Relaxed point defects in Sr3Sc2Cu2Te2O5 (I4/mmm)

Each is one defect in a periodic cell, named by the atoms that it adds and removes. Nearby atoms may have rearranged, and its site needn't be the most stable one. Unless it was free, the lattice is the bulk crystal's, which may come from another functional.

One O vacancy (Cu18O44Sc18Sr27Te18, charge +2), relaxed in r2SCAN:
125
Lattice="12.4669 0 0 0 12.4669 0 6.2334 6.2334 14.0274" pbc="T T T"
O 4.146 0.076 0.024
O 8.316 0.083 0.023
O 4.143 4.101 0.021
O 8.328 4.078 0.02
O 12.465 0.414 0.06
O 12.461 3.756 0.055
Sr 6.226 5.968 0.053
Sr 6.234 10.635 0.061
Sr 6.235 2.064 0.244
Sc 4.139 8.307 1.929
Sc 8.328 8.309 1.928
Sc 12.464 8.307 1.918
Sc 4.106 4.127 1.992
Sc 8.355 4.125 1.989
Sc 12.461 4.288 1.95
Sc 12.463 12.332 1.95
Sc 4.105 12.494 1.993
Sc 8.356 12.495 1.991
O 6.229 4.193 2.112
O 12.459 6.223 2.13
O 6.233 8.311 2.139
O 12.462 10.396 2.115
O 6.229 12.427 2.115
O 4.104 6.21 2.182
O 8.361 6.209 2.174
O 2.056 8.311 2.25
O 4.102 10.41 2.17
O 8.358 10.411 2.173
O 4.247 2.078 2.298
O 8.209 2.077 2.307
O 1.992 3.943 2.292
O 10.464 3.945 2.294
O 10.407 8.311 2.261
O 1.993 12.673 2.3
O 10.464 12.67 2.297
Sr 2.08 6.247 3.71
Sr 6.231 6.236 3.67
Sr 10.373 6.249 3.716
Sr 2.08 10.371 3.708
Sr 6.229 10.383 3.669
Sr 10.374 10.372 3.713
Sr 6.225 2.077 3.808
Sr 2.244 2.077 3.941
Sr 10.219 2.077 3.933
Te 12.455 4.116 5.314
Te 4.164 8.311 5.344
Te 12.45 12.494 5.312
Te 4.168 4.197 5.441
Te 8.274 4.2 5.433
Te 8.283 8.317 5.354
Te 12.452 8.307 5.391
Te 4.171 12.419 5.436
Te 8.272 12.422 5.433
Cu 10.416 4.164 6.987
Cu 14.466 4.166 6.993
Cu 12.463 6.2 6.979
Cu 4.176 6.321 7.033
Cu 8.328 6.312 7.037
Cu 6.226 8.324 7.015
Cu 10.33 8.314 7.006
Cu 14.565 8.337 6.992
Cu 4.176 10.299 7.029
Cu 8.323 10.328 7.04
Cu 12.475 10.413 6.976
Cu 10.417 12.459 6.989
Cu 14.469 12.455 6.988
Cu 4.203 14.534 7.027
Cu 8.305 14.537 7.033
Cu 12.466 14.533 7.028
Cu 6.228 4.133 7.062
Cu 6.221 12.49 7.068
Te 6.243 6.233 8.628
Te 10.409 6.228 8.62
Te 14.536 6.236 8.604
Te 6.241 10.397 8.634
Te 10.415 10.398 8.619
Te 14.539 10.399 8.615
Te 10.398 14.544 8.626
Te 14.554 14.545 8.614
Te 6.243 14.548 8.686
Sr 8.308 8.311 10.267
Sr 12.472 8.311 10.346
Sr 16.634 8.311 10.265
Sr 8.313 12.438 10.295
Sr 16.633 12.438 10.297
Sr 12.472 12.45 10.328
Sr 12.474 16.639 10.332
Sr 8.31 16.652 10.304
Sr 16.632 16.654 10.3
O 6.238 8.313 11.668
O 14.574 8.309 11.75
O 8.307 6.243 11.85
O 16.631 6.245 11.849
O 10.365 8.31 11.754
O 16.63 10.38 11.845
O 8.313 14.543 11.813
O 12.472 14.544 11.756
O 16.626 14.545 11.799
O 12.468 6.203 11.858
O 8.308 10.383 11.852
O 12.469 10.421 11.86
O 6.237 12.439 11.91
O 10.356 12.457 11.859
O 14.584 12.456 11.863
O 10.355 16.629 11.871
O 14.583 16.63 11.864
O 6.237 16.65 11.925
Sc 6.235 14.542 12.017
Sc 10.431 14.542 12.032
Sc 14.514 14.543 12.032
Sc 6.235 6.288 12.113
Sc 10.386 6.263 12.071
Sc 14.551 6.262 12.069
Sc 6.234 10.339 12.106
Sc 10.386 10.356 12.066
Sc 14.551 10.356 12.066
Sr 8.42 12.594 13.828
Sr 16.522 12.6 13.835
Sr 8.416 16.475 13.837
Sr 16.533 16.475 13.837
Sr 8.347 8.313 13.917
Sr 16.582 8.316 13.913
O 10.189 14.535 13.997
O 14.762 14.545 13.997
O 18.682 14.537 13.99

One O vacancy (Cu18O44Sc18Sr27Te18, charge +1, atomic moments summing to 0.4 μB), loosely relaxed in r2SCAN:
125
Lattice="12.4669 0 0 0 12.4669 0 6.2334 6.2334 14.0274" pbc="T T T"
O 4.187 0.051 0.017
O 8.271 0.061 0.016
O 12.465 0.371 0.043
O 12.462 3.797 0.041
O 4.178 4.125 0.014
O 8.287 4.102 0.014
Sr 6.231 5.972 0.049
Sr 6.235 10.64 0.056
Sr 6.235 2.066 0.229
Sc 4.146 8.308 1.936
Sc 8.319 8.311 1.935
Sc 12.462 8.309 1.934
Sc 4.117 4.139 1.988
Sc 8.343 4.137 1.986
Sc 12.461 4.225 1.962
Sc 12.461 12.4 1.961
Sc 4.117 12.483 1.99
Sc 8.343 12.484 1.988
O 6.229 4.187 2.142
O 6.228 12.435 2.149
O 4.129 6.222 2.191
O 8.333 6.222 2.183
O 12.459 6.217 2.165
O 2.059 8.312 2.243
O 6.232 8.311 2.153
O 4.128 10.399 2.179
O 8.33 10.401 2.182
O 12.46 10.406 2.152
O 4.226 2.079 2.271
O 8.232 2.078 2.281
O 2.038 4.04 2.259
O 10.419 4.04 2.262
O 10.4 8.312 2.255
O 2.039 12.581 2.263
O 10.418 12.581 2.263
Sr 2.071 6.241 3.697
Sr 6.23 6.239 3.682
Sr 10.38 6.242 3.701
Sr 2.071 10.38 3.693
Sr 6.228 10.382 3.682
Sr 10.382 10.38 3.698
Sr 2.146 2.078 3.839
Sr 6.224 2.076 3.785
Sr 10.309 2.078 3.838
Te 12.449 4.133 5.349
Te 12.448 12.484 5.343
Te 4.159 4.168 5.419
Te 8.29 4.169 5.408
Te 4.152 8.313 5.367
Te 8.292 8.311 5.37
Te 12.448 8.306 5.409
Te 4.157 12.444 5.422
Te 8.287 12.442 5.414
Cu 6.233 4.129 7.033
Cu 10.398 4.164 6.994
Cu 14.478 4.168 6.995
Cu 12.465 6.191 6.992
Cu 4.165 6.273 7.011
Cu 8.346 6.264 7.014
Cu 6.223 8.321 7.013
Cu 10.339 8.31 7.021
Cu 14.55 8.339 7.007
Cu 4.165 10.34 7.019
Cu 8.342 10.348 7.023
Cu 12.47 10.423 6.986
Cu 6.228 12.493 7.042
Cu 10.406 12.459 6.995
Cu 14.473 12.459 6.995
Cu 4.194 14.535 7.031
Cu 8.323 14.535 7.029
Cu 12.459 14.536 7.017
Te 6.245 6.225 8.615
Te 10.404 6.223 8.634
Te 14.545 6.233 8.619
Te 6.247 10.403 8.623
Te 10.408 10.398 8.634
Te 14.542 10.403 8.629
Te 10.394 14.545 8.64
Te 14.55 14.549 8.626
Te 6.249 14.549 8.676
Sr 8.31 8.311 10.278
Sr 12.473 8.311 10.34
Sr 16.635 8.311 10.278
Sr 8.314 12.443 10.305
Sr 16.632 12.444 10.306
Sr 12.472 12.455 10.331
Sr 8.312 16.648 10.312
Sr 12.474 16.634 10.332
Sr 16.631 16.649 10.309
O 6.24 8.312 11.679
O 12.469 6.2 11.835
O 10.375 8.31 11.759
O 14.567 8.31 11.753
O 12.469 10.423 11.839
O 16.629 10.382 11.847
O 8.311 14.544 11.812
O 12.473 14.544 11.78
O 16.63 14.545 11.797
O 8.31 6.241 11.852
O 16.629 6.243 11.852
O 8.31 10.385 11.852
O 6.238 12.442 11.904
O 10.358 12.459 11.855
O 14.582 12.459 11.86
O 6.237 16.646 11.916
O 10.357 16.626 11.865
O 14.581 16.628 11.86
Sc 6.236 14.542 12.028
Sc 10.425 14.542 12.042
Sc 14.52 14.543 12.043
Sc 6.236 6.278 12.101
Sc 10.389 6.261 12.067
Sc 14.549 6.261 12.067
Sc 6.235 10.347 12.097
Sc 10.389 10.358 12.063
Sc 14.55 10.358 12.064
Sr 8.416 12.578 13.865
Sr 16.533 12.589 13.87
Sr 8.409 16.488 13.873
Sr 16.545 16.484 13.872
Sr 8.308 8.312 13.962
Sr 16.62 8.314 13.961
O 10.182 14.535 14.004
O 14.769 14.544 14.003
O 18.677 14.541 13.999

One Te vacancy (Cu18O45Sc18Sr27Te17, charge +2), relaxed in r2SCAN:
125
Lattice="12.4669 0 0 0 12.4669 0 6.2334 6.2334 14.0274" pbc="T T T"
Sr 6.243 2.093 0.063
Sr 2.115 6.22 0.058
Sr 10.363 6.215 0.061
Sr 6.243 10.346 0.059
Sc 12.466 4.103 1.933
Sc 4.168 4.165 1.944
Sc 8.297 4.166 1.942
Sc 4.167 8.296 1.946
Sc 8.299 8.295 1.942
Sc 12.466 8.358 1.932
Sc 4.106 12.464 1.933
Sc 8.361 12.463 1.934
Sc 12.466 12.465 1.945
O 12.466 6.232 2.008
O 6.233 12.464 2.01
O 4.168 2.081 2.162
O 8.292 2.081 2.157
O 2.082 4.166 2.165
O 6.231 4.154 2.229
O 10.382 4.171 2.157
O 4.153 6.232 2.223
O 8.31 6.232 2.23
O 2.081 8.298 2.163
O 6.232 8.311 2.223
O 10.383 8.297 2.161
O 4.167 10.383 2.163
O 8.299 10.382 2.164
O 12.466 2.045 2.401
O 12.464 10.42 2.396
O 2.044 12.468 2.398
O 10.42 12.466 2.399
Sr 2.12 2.119 3.669
Sr 6.231 2.088 3.663
Sr 10.346 2.121 3.659
Sr 2.088 6.233 3.66
Sr 6.232 6.233 3.723
Sr 10.38 6.236 3.66
Sr 2.118 10.349 3.662
Sr 10.348 10.348 3.669
Sr 6.235 10.38 3.66
Te 12.47 4.162 5.304
Te 12.479 8.304 5.304
Te 4.163 12.474 5.303
Te 8.304 12.475 5.304
Te 4.156 4.156 5.399
Te 8.316 4.165 5.386
Te 4.165 8.317 5.388
Te 8.316 8.316 5.394
Cu 6.254 4.072 7.016
Cu 10.388 4.263 6.972
Cu 14.545 4.271 6.994
Cu 8.373 6.247 7.031
Cu 12.452 6.235 6.988
Cu 4.074 6.255 7.015
Cu 10.402 8.178 6.974
Cu 14.563 8.235 6.994
Cu 6.248 8.37 7.027
Cu 4.266 10.393 6.972
Cu 8.179 10.402 6.973
Cu 6.234 12.448 6.987
Cu 4.271 14.545 6.995
Cu 8.244 14.561 6.99
Cu 12.462 9.765 7.343
Cu 9.766 12.461 7.343
Cu 15.166 12.47 7.344
Cu 12.471 15.167 7.344
Te 6.222 6.225 8.558
Te 10.355 10.354 8.587
Te 14.57 10.367 8.595
Te 10.372 14.568 8.594
Te 14.577 14.575 8.593
Te 10.42 6.222 8.682
Te 14.497 6.247 8.679
Te 6.226 10.418 8.68
Te 6.246 14.494 8.672
Sr 8.3 8.297 10.275
Sr 16.627 8.3 10.275
Sr 12.464 12.461 10.267
Sr 8.301 16.628 10.275
Sr 16.633 16.629 10.275
Sr 12.464 8.283 10.413
Sr 8.283 12.461 10.411
Sr 16.653 12.467 10.413
Sr 12.467 16.65 10.413
O 8.295 6.231 11.728
O 16.634 6.234 11.729
O 6.227 8.294 11.727
O 12.465 10.388 11.74
O 10.387 12.464 11.744
O 14.543 12.464 11.735
O 12.466 14.543 11.743
O 6.231 16.633 11.729
O 10.37 8.31 11.847
O 14.558 8.312 11.85
O 8.313 10.369 11.844
O 8.314 14.561 11.84
O 16.621 14.559 11.848
O 10.372 16.619 11.847
O 14.559 16.618 11.847
O 16.62 10.375 11.853
Sc 6.234 6.228 12.01
O 12.465 6.234 12.016
Sc 10.403 10.399 12.038
Sc 14.53 10.402 12.042
O 6.235 12.463 12.016
Sc 10.405 14.526 12.039
Sc 14.53 14.525 12.04
Sc 10.353 6.231 12.084
Sc 14.576 6.231 12.085
Sc 6.235 10.351 12.083
Sc 6.235 14.573 12.085
Sr 8.339 8.329 13.892
Sr 16.629 8.302 13.887
Sr 8.358 16.572 13.898
Sr 16.609 16.599 13.887
O 10.077 6.232 14.026
O 18.672 6.25 14.007
O 6.24 10.077 14.025
O 10.455 10.464 14.006
O 14.451 10.485 14.007
Sr 12.476 12.453 14.021
O 10.446 14.485 14.007
O 14.46 14.465 14.006
O 6.239 14.856 14.025
O 14.853 18.697 14.026

One Te vacancy (Cu18O45Sc18Sr27Te17, charge -2), relaxed in r2SCAN:
125
Lattice="12.4669 0 0 0 12.4669 0 6.2334 6.2334 14.0274" pbc="T T T"
O 8.008 0.056 0.006
O 8.425 4.062 0.029
O 12.383 4.06 0.007
O 4.171 4.353 0.019
O 4.203 7.99 0.012
O 12.234 8.083 0.004
O 8.512 8.298 0.024
Sr 1.932 10.522 0.027
Sr 1.873 2.048 0.094
Sr 10.443 2.083 0.15
Sr 10.449 10.244 0.069
O 12.473 10.352 1.904
Sc 4.199 12.471 1.936
Sc 4.149 4.149 1.987
Sc 8.325 4.124 2.003
Sc 12.446 4.161 1.985
Sc 12.443 8.245 1.957
Sc 4.163 8.276 1.96
Sc 8.322 8.299 1.992
O 2.109 12.447 1.952
Sc 8.267 12.461 1.973
Sc 12.434 12.455 2.027
O 2.063 8.274 2.138
O 4.164 10.367 2.13
O 10.346 12.461 2.064
O 4.149 2.073 2.207
O 12.47 2.085 2.185
O 2.063 4.133 2.2
O 6.238 4.139 2.203
O 8.345 6.213 2.203
O 6.244 8.283 2.199
O 8.291 10.385 2.204
O 8.308 2.054 2.272
O 10.392 4.103 2.293
O 4.138 6.212 2.34
O 12.448 6.2 2.298
O 10.391 8.337 2.319
O 6.226 12.453 2.391
Sr 2.041 10.403 3.627
Sr 2.025 2.021 3.718
Sr 2.057 6.228 3.744
Sr 6.234 6.218 3.703
Sr 6.222 10.395 3.744
Sr 10.408 10.437 3.723
Sr 6.22 2.039 3.772
Sr 10.432 2.001 3.779
Sr 10.399 6.235 3.753
Cu 12.498 12.464 5.065
Te 4.153 4.141 5.405
Te 8.303 4.169 5.38
Te 4.157 8.305 5.374
Te 8.297 8.289 5.373
Te 12.478 8.448 5.396
Te 12.454 4.133 5.459
Te 3.934 12.443 5.491
Te 8.394 12.449 5.53
Cu 12.484 14.391 6.811
Cu 6.25 4.15 7.026
Cu 10.336 4.085 7.047
Cu 14.549 4.065 7.033
Cu 8.328 6.245 7.031
Cu 4.18 6.254 7.01
Cu 12.453 6.372 6.996
Cu 6.244 8.28 7.026
Cu 10.389 8.26 6.997
Cu 14.538 8.265 7.012
Cu 6.126 12.447 6.976
Cu 8.328 14.619 7.038
Cu 4.189 10.327 7.056
Cu 8.315 10.289 7.054
Cu 4.2 14.552 7.054
Cu 11.306 12.36 7.221
Cu 13.775 12.38 7.162
Te 10.377 6.196 8.645
Te 14.563 6.192 8.612
Te 6.246 10.369 8.645
Te 10.428 10.357 8.598
Te 14.512 10.359 8.599
Te 6.249 6.203 8.67
Te 6.262 14.54 8.664
Te 10.375 14.534 8.702
Te 14.574 14.527 8.691
Sr 12.479 8.311 10.277
Sr 16.6 8.312 10.311
Sr 8.332 12.427 10.292
Sr 12.491 12.437 10.313
Sr 16.603 12.428 10.271
Sr 12.48 16.58 10.312
Sr 8.343 8.311 10.359
Sr 8.321 16.6 10.427
Sr 16.618 16.612 10.368
O 12.476 6.207 11.651
O 6.249 8.309 11.735
O 6.228 12.427 11.741
O 10.396 12.442 11.734
O 16.628 14.528 11.749
O 16.6 6.234 11.842
O 10.427 8.311 11.839
O 14.518 8.296 11.79
O 16.625 10.375 11.785
O 8.311 10.38 11.876
O 12.479 10.391 11.903
O 14.571 12.443 11.894
O 8.301 14.506 11.929
O 12.485 14.512 11.891
O 10.411 16.599 11.939
O 14.536 16.617 11.89
O 8.338 6.21 11.957
O 6.238 16.605 12.002
Sc 10.444 6.241 12.086
Sc 14.52 6.235 12.07
Sc 6.202 6.261 12.089
Sc 6.219 10.374 12.056
Sc 10.39 10.379 12.074
Sc 14.564 10.354 12.08
Sc 6.213 14.472 12.083
Sc 10.397 14.51 12.084
Sc 14.564 14.532 12.078
O 10.769 6.264 14.025
O 18.689 6.454 14.023
Sr 12.5 8.306 14.019
Sr 12.395 12.428 13.965
Sr 8.426 12.469 14.009
Sr 16.53 12.453 14
Sr 12.484 16.694 13.999

One Te vacancy (Cu18O45Sc18Sr27Te17, charge -1, atomic moments summing to 0.5 μB), relaxed in r2SCAN:
125
Lattice="12.4669 0 0 0 12.4669 0 6.2334 6.2334 14.0274" pbc="T T T"
O 4.455 0.01 0.004
O 8.056 0.04 0.017
O 0.006 0.219 -0.001
Sr 1.926 2.073 0.03
Sr 6.262 2.05 -0.001
O 12.419 3.966 0.009
O 8.411 4.052 0.026
O 4.141 4.334 0.015
O 4.176 8.017 0.005
O 8.528 8.318 0.019
Sr 10.43 10.234 0.04
Sr 1.943 10.479 0.002
Sr 6.238 10.479 0.002
Sr 10.4 2.124 0.067
Sc 4.145 4.149 1.987
Sc 8.314 4.128 1.999
Sc 12.448 4.14 1.987
Sc 4.159 8.277 1.959
Sc 8.317 8.304 1.988
Sc 12.439 8.256 1.963
O 12.465 10.372 1.995
Sc 4.18 12.467 1.954
Sc 8.276 12.463 1.992
Sc 12.436 12.476 1.981
O 2.058 8.285 2.138
O 4.155 10.365 2.145
O 2.091 12.445 2.057
O 4.152 2.072 2.21
O 2.062 4.134 2.214
O 6.23 4.151 2.19
O 8.341 6.218 2.187
O 12.442 6.196 2.235
O 6.24 8.288 2.179
O 8.293 10.387 2.219
O 10.358 12.47 2.16
O 8.293 2.059 2.271
O 12.466 2.069 2.295
O 10.387 4.106 2.272
O 4.139 6.215 2.325
O 10.386 8.33 2.313
O 6.218 12.447 2.365
Sr 2.051 10.381 3.628
Sr 2.053 2.052 3.718
Sr 2.049 6.229 3.733
Sr 6.235 6.223 3.708
Sr 10.396 6.234 3.745
Sr 10.391 10.419 3.723
Sr 6.216 2.043 3.765
Sr 10.396 2.034 3.773
Sr 6.218 10.393 3.75
Cu 12.531 12.456 5.209
Te 4.155 4.141 5.41
Te 8.292 4.173 5.38
Te 4.157 8.307 5.374
Te 8.295 8.303 5.379
Te 12.482 8.442 5.393
Te 12.443 4.142 5.455
Te 3.935 12.427 5.494
Te 8.375 12.464 5.507
Cu 12.566 14.406 6.813
Cu 6.243 4.102 7.043
Cu 14.542 4.075 7.018
Cu 4.165 6.252 7.016
Cu 8.344 6.254 7.013
Cu 12.45 6.36 7
Cu 6.24 8.284 7.035
Cu 10.402 8.26 6.981
Cu 14.539 8.255 7.009
Cu 8.307 10.335 7.043
Cu 6.127 12.446 6.974
Cu 4.207 14.543 7.049
Cu 8.298 14.622 7.046
Cu 10.319 4.107 7.051
Cu 4.186 10.296 7.077
Cu 13.966 12.42 7.125
Cu 11.345 12.389 7.288
Te 10.384 6.203 8.65
Te 14.549 6.187 8.616
Te 6.246 10.371 8.645
Te 10.445 10.359 8.564
Te 14.497 10.36 8.59
Te 10.414 14.507 8.63
Te 6.253 6.195 8.654
Te 6.251 14.517 8.679
Te 14.562 14.521 8.659
Sr 8.34 8.309 10.319
Sr 12.473 8.311 10.287
Sr 16.602 8.306 10.297
Sr 8.333 12.421 10.289
Sr 16.605 12.416 10.294
Sr 12.473 16.583 10.319
Sr 16.618 16.615 10.345
Sr 12.495 12.432 10.352
Sr 8.324 16.597 10.395
O 12.473 6.206 11.693
O 6.254 8.299 11.714
O 10.39 12.442 11.736
O 16.623 14.532 11.733
O 16.605 6.23 11.844
O 10.409 8.305 11.842
O 14.523 8.291 11.799
O 16.626 10.353 11.809
O 6.228 12.425 11.795
O 8.33 6.208 11.931
O 8.31 10.368 11.856
O 12.475 10.384 11.905
O 14.575 12.444 11.891
O 8.302 14.51 11.891
O 12.484 14.51 11.885
O 10.402 16.594 11.904
O 14.541 16.613 11.858
O 6.24 16.612 11.97
Sc 10.428 6.233 12.079
Sc 14.526 6.229 12.073
Sc 6.207 6.259 12.074
Sc 6.223 10.363 12.056
Sc 10.387 10.375 12.067
Sc 14.558 10.353 12.078
Sc 6.212 14.483 12.066
Sc 10.398 14.509 12.078
Sc 14.559 14.533 12.077
Sr 12.378 12.419 14.016
Sr 8.413 12.468 14.013
Sr 16.528 12.479 14.021
O 18.479 14.415 14.026

One Te vacancy (Cu18O45Sc18Sr27Te17, charge -3, atomic moments summing to 0.4 μB), loosely relaxed in r2SCAN:
125
Lattice="12.4669 0 0 0 12.4669 0 6.2334 6.2334 14.0274" pbc="T T T"
O 12.458 0.237 0.002
O 12.388 4.047 0.025
O 8.398 4.056 0.034
O 4.187 4.356 0.021
O 4.216 7.98 0.016
O 12.223 8.062 0.023
O 8.508 8.29 0.03
Sr 10.449 10.276 0.129
Sr 1.927 10.539 0.059
Sr 1.871 2.042 0.16
Sr 10.454 2.06 0.207
O 12.478 10.348 1.88
O 2.12 12.447 1.911
Sc 4.2 12.475 1.93
Sc 4.149 4.15 1.99
Sc 8.325 4.121 2.009
Sc 12.445 4.158 2.006
Sc 12.443 8.25 1.975
Sc 4.163 8.278 1.961
Sc 8.319 8.302 1.996
Sc 8.265 12.465 1.963
O 10.337 12.453 1.999
O 2.065 8.264 2.134
O 4.17 10.368 2.115
Sc 12.438 12.445 2.065
O 4.149 2.076 2.2
O 12.47 2.084 2.203
O 2.065 4.142 2.194
O 6.238 4.134 2.222
O 8.353 6.213 2.211
O 6.244 8.281 2.216
O 8.285 10.389 2.19
O 8.311 2.053 2.269
O 10.388 4.103 2.293
O 12.442 6.199 2.318
O 10.385 8.34 2.329
O 4.133 6.212 2.351
O 6.228 12.456 2.357
Sr 2.053 6.229 3.749
Sr 6.236 6.214 3.696
Sr 2.047 10.429 3.664
Sr 6.222 10.404 3.74
Sr 2.022 1.998 3.769
Sr 6.219 2.034 3.771
Sr 10.437 1.972 3.825
Sr 10.394 6.235 3.764
Sr 10.388 10.46 3.764
Cu 12.48 12.433 4.954
Te 4.148 4.143 5.413
Te 8.299 4.144 5.391
Te 4.154 8.302 5.374
Te 8.281 8.29 5.391
Te 12.469 8.459 5.395
Te 4.029 12.447 5.443
Te 12.444 4.156 5.483
Te 8.337 12.462 5.496
Cu 12.508 14.334 6.656
Cu 14.549 4.019 7.048
Cu 6.244 4.163 7.029
Cu 8.311 6.219 7.024
Cu 4.206 6.255 7.033
Cu 12.46 6.402 6.996
Cu 6.221 8.286 7.043
Cu 10.371 8.259 7.014
Cu 14.529 8.263 7.016
Cu 4.167 10.347 7.02
Cu 8.336 10.338 7.034
Cu 11.232 12.346 7.026
Cu 13.788 12.346 7.003
Cu 6.14 12.447 6.983
Cu 4.186 14.536 7.048
Cu 10.306 4.014 7.076
Cu 8.381 14.578 7.08
Te 10.374 6.185 8.64
Te 14.569 6.183 8.611
Te 6.241 10.374 8.637
Te 10.437 10.376 8.581
Te 14.512 10.38 8.572
Te 6.26 6.207 8.691
Te 10.395 14.511 8.746
Te 14.574 14.51 8.707
Te 6.263 14.55 8.662
Sr 12.475 8.325 10.264
Sr 16.601 8.319 10.318
Sr 8.329 12.431 10.308
Sr 12.492 12.437 10.277
Sr 16.609 12.433 10.286
Sr 12.483 16.572 10.31
Sr 8.349 8.321 10.361
Sr 8.326 16.594 10.442
Sr 16.622 16.607 10.384
O 12.477 6.21 11.632
O 6.254 8.316 11.727
O 10.404 12.444 11.74
O 16.6 6.24 11.843
O 10.434 8.317 11.824
O 14.509 8.303 11.767
O 16.625 10.379 11.79
O 6.228 12.427 11.756
O 16.631 14.527 11.766
O 8.312 10.385 11.882
O 12.481 10.401 11.891
O 14.569 12.444 11.91
O 12.489 14.507 11.898
O 14.531 16.623 11.897
O 8.342 6.213 11.954
O 8.299 14.509 11.962
O 6.241 16.608 12.024
O 10.42 16.604 11.952
Sc 10.447 6.248 12.082
Sc 14.519 6.245 12.063
Sc 6.206 6.271 12.101
Sc 6.22 10.372 12.076
Sc 10.391 10.383 12.075
Sc 14.566 10.356 12.085
Sc 6.209 14.474 12.108
Sc 10.4 14.514 12.086
Sc 14.567 14.535 12.081
Sr 12.403 12.435 13.927
O 10.784 6.28 14.016
O 14.23 6.308 14.022
Sr 12.501 8.312 14.025
Sr 8.43 12.478 14.011
Sr 16.523 12.467 14.01
Sr 12.483 16.716 14

One Sr vacancy (Cu18O45Sc18Sr26Te18, charge -2), relaxed in r2SCAN:
125
Lattice="12.4669 0 0 0 12.4669 0 6.2334 6.2334 14.0274" pbc="T T T"
Sr 10.338 2.061 0.008
O 0.248 4.104 0
O 3.755 4.083 0
Sr 2.071 6.096 0.007
Sr 6.099 10.385 0.007
Sc 8.289 4.147 1.921
Sc 4.138 4.168 1.924
Sc 4.161 8.317 1.919
Sc 8.307 8.291 1.917
Sc 12.473 4.138 1.965
Sc 12.438 8.328 1.96
Sc 4.134 12.444 1.964
Sc 8.311 12.48 1.963
Sc 12.455 12.459 1.96
O 12.456 6.232 2.14
O 4.112 2.057 2.159
O 12.477 2.068 2.227
O 6.208 4.063 2.214
O 10.396 4.119 2.167
O 4.055 6.247 2.22
O 8.385 6.214 2.223
O 2.051 8.336 2.154
O 6.238 8.392 2.22
O 8.329 10.4 2.156
O 12.428 10.391 2.241
O 2.062 12.44 2.224
O 6.222 12.455 2.164
O 10.381 12.483 2.224
O 8.292 2.068 2.336
O 2.062 4.155 2.341
O 10.382 8.296 2.335
O 4.153 10.389 2.343
Sr 6.218 6.226 3.506
Sr 2.072 2.068 3.708
Sr 6.2 2.063 3.698
Sr 10.369 2.078 3.709
Sr 2.055 6.245 3.698
Sr 10.379 6.209 3.701
Sr 2.063 10.371 3.703
Sr 6.237 10.383 3.706
Sr 10.356 10.38 3.707
Te 4.138 4.149 5.378
Te 8.267 4.15 5.381
Te 12.436 4.144 5.394
Te 4.141 8.282 5.385
Te 8.274 8.274 5.39
Te 12.45 8.291 5.395
Te 8.28 12.444 5.403
Te 4.13 12.456 5.401
Te 12.431 12.454 5.385
Cu 6.172 4.176 7.015
Cu 10.333 4.17 7.015
Cu 14.527 4.162 7.013
Cu 4.21 6.219 7.01
Cu 8.353 6.184 7.021
Cu 12.515 6.213 7.002
Cu 6.206 8.338 7.018
Cu 10.337 8.355 7.008
Cu 14.522 8.363 7.018
Cu 4.177 10.339 7.004
Cu 8.363 10.347 7.017
Cu 12.493 10.368 7.004
Cu 6.184 12.484 7.024
Cu 10.347 12.495 7.021
Cu 14.491 12.47 7.003
Cu 4.176 14.537 7.011
Cu 8.368 14.533 7.01
Cu 12.53 14.522 7.003
Te 6.264 6.251 8.64
Te 10.421 6.263 8.624
Te 14.574 6.25 8.62
Te 6.248 10.406 8.631
Te 10.428 10.419 8.643
Te 14.556 10.417 8.639
Te 10.435 14.545 8.636
Te 14.56 14.543 8.638
Te 6.263 14.557 8.627
Sr 8.335 8.32 10.319
Sr 12.466 8.323 10.325
Sr 16.637 8.33 10.313
Sr 8.322 12.5 10.328
Sr 16.641 12.459 10.329
Sr 8.327 16.622 10.304
Sr 12.496 16.638 10.326
Sr 16.628 16.634 10.31
Sr 12.479 12.472 10.511
O 14.553 8.314 11.684
O 8.314 10.405 11.682
O 16.634 14.549 11.683
O 10.402 16.634 11.682
O 8.316 6.215 11.798
O 16.634 6.264 11.794
O 6.266 8.312 11.796
O 12.459 10.312 11.814
O 10.317 12.49 11.799
O 14.639 12.457 11.803
O 12.489 14.633 11.799
O 6.225 16.635 11.781
O 12.474 6.246 11.856
O 10.367 8.303 11.87
O 16.649 10.362 11.862
O 6.242 12.474 11.88
O 8.303 14.59 11.862
O 14.588 16.645 11.855
Sc 6.241 6.239 12.058
Sc 10.385 6.222 12.06
Sc 14.56 6.258 12.056
Sc 6.259 10.381 12.061
Sc 10.386 10.415 12.105
Sc 14.54 10.389 12.102
Sc 14.556 14.538 12.099
Sc 6.223 14.568 12.056
Sc 10.412 14.558 12.102
O 14.591 6.47 14.023
Sr 12.592 8.347 14.007
Sr 8.305 8.358 14.025
O 14.62 9.987 14.024
Sr 16.623 12.623 14.012
O 14.942 14.623 14.023
O 18.453 14.61 14.021
O 10.318 14.952 14.025
Sr 8.354 16.631 14.02
Sr 16.611 16.598 14.019
O 10.348 18.449 14.025
O 18.694 18.691 14.022
